Relaxed structures from a DFT study of the aqueous cleavage of the Si-N bond of Si(CH3)(OH)2-NHSiH3 (a cluster model of SiCN) by water; 3 further explicit waters

They can include metastable forms and fragments. Learned potentials proposed many of the starting structures.

The reactants' complex (1 C, 17 H, 1 N, 6 O and 2 Si atoms, singlet), relaxed in B3LYP-D4 in a continuum of water:
27
pbc="F F F"
C 1.924 -2.413 1.401
Si 0.84 -1.155 0.592
O -0.316 -0.713 1.674
O 0.24 -1.84 -0.776
N 1.686 0.317 0.156
Si 2.251 1.516 1.293
O -3.678 -0.474 -0.682
O -2.067 1.186 0.866
O -1.48 -0.383 -2.339
O -0.325 1.817 -1.263
H 2.74 -2.714 0.725
H 2.375 -2.004 2.319
H 1.351 -3.316 1.671
H -0.967 -0.005 1.413
H -0.371 -1.335 -1.366
H 2.34 0.177 -0.62
H 3.044 2.52 0.543
H 1.086 2.174 1.931
H 3.103 0.947 2.371
H -4.453 -0.055 -1.086
H -2.992 -0.485 -1.391
H -2.734 0.647 0.379
H -1.536 1.6 0.153
H -1.093 0.506 -2.141
H -1.441 -0.492 -3.301
H 0.03 2.616 -1.681
H 0.444 1.358 -0.84

The products' complex (1 C, 17 H, 1 N, 6 O and 2 Si atoms, singlet), relaxed in B3LYP-D4 in a continuum of water:
27
pbc="F F F"
C 0.085 1.106 2.883
Si 0.341 0.97 1.062
O 1.582 1.959 0.618
O -1.068 1.381 0.315
N -1.148 -2.498 0.54
Si -2.768 -1.852 0.403
O 1.949 1.649 -2.108
O 0.784 -0.555 0.594
O -0.79 1.456 -2.4
O 2.416 -0.955 -1.551
H -0.715 0.42 3.207
H 1.004 0.841 3.428
H -0.205 2.129 3.169
H 1.808 1.974 -0.342
H -0.965 -3.025 1.398
H -0.851 -3.082 -0.246
H -2.843 -1.09 -0.864
H -2.998 -0.966 1.567
H -3.827 -2.897 0.39
H -1.056 1.386 -0.676
H 2.258 0.708 -2.04
H 2.572 2.104 -2.694
H 0.067 -1.263 0.576
H -0.99 0.609 -2.826
H 0.193 1.535 -2.436
H 3.304 -1.176 -1.233
H 1.861 -0.869 -0.734

An intermediate (1 C, 17 H, 1 N, 6 O and 2 Si atoms, singlet), relaxed in B3LYP-D4 in a continuum of water:
27
pbc="F F F"
C -0.224 2.64 1.104
Si -0.25 0.858 0.535
O -0.827 -0.333 1.569
O -0.291 0.597 -1.108
N -2.425 1.139 0.244
Si -3.373 -0.348 0.038
O 1.412 0.42 0.836
O 2.653 -2.708 -1.56
O 1.997 -0.188 -2.414
O 2.198 -2.137 1.058
H 0.803 3.033 1.153
H -0.658 2.718 2.116
H -0.812 3.295 0.443
H -0.131 -0.857 1.991
H 0.553 0.302 -1.525
H -2.503 1.766 -0.562
H -3.766 -0.84 1.375
H -4.598 -0.05 -0.748
H -2.58 -1.356 -0.694
H 1.954 -1.173 0.998
H -2.763 1.677 1.048
H 2.503 -2.576 -0.587
H 2.003 -3.376 -1.827
H 1.844 -0.206 -3.37
H 2.229 -1.12 -2.171
H 2.976 -2.17 1.634
H 2.076 0.992 0.425

An intermediate (1 C, 17 H, 1 N, 6 O and 2 Si atoms, singlet), relaxed in B3LYP-D4 in a continuum of water:
27
pbc="F F F"
C 0.607 -0.391 2.315
Si 0.717 -0.004 0.494
O 1.952 0.974 -0.064
O -0.325 -0.702 -0.563
N 1.963 -1.536 0.156
Si 2.117 -2.049 -1.568
O -0.372 1.591 0.701
O -2.583 0.374 -1.161
O -2.857 0.991 1.312
O -1.246 2.515 -1.604
H -0.11 0.247 2.851
H 1.596 -0.257 2.783
H 0.313 -1.443 2.465
H 1.799 1.928 -0.014
H -1.231 -0.29 -0.813
H 2.879 -1.297 0.552
H 3.44 -2.702 -1.71
H 1.042 -3.018 -1.848
H 2.048 -0.862 -2.437
H -0.589 2.045 -0.176
H 1.636 -2.335 0.713
H -3.188 -0.109 -1.741
H -2.905 0.673 0.341
H -2.95 0.194 1.855
H -1.281 1.393 1.094
H -0.63 2.384 -2.341
H -1.843 1.685 -1.591
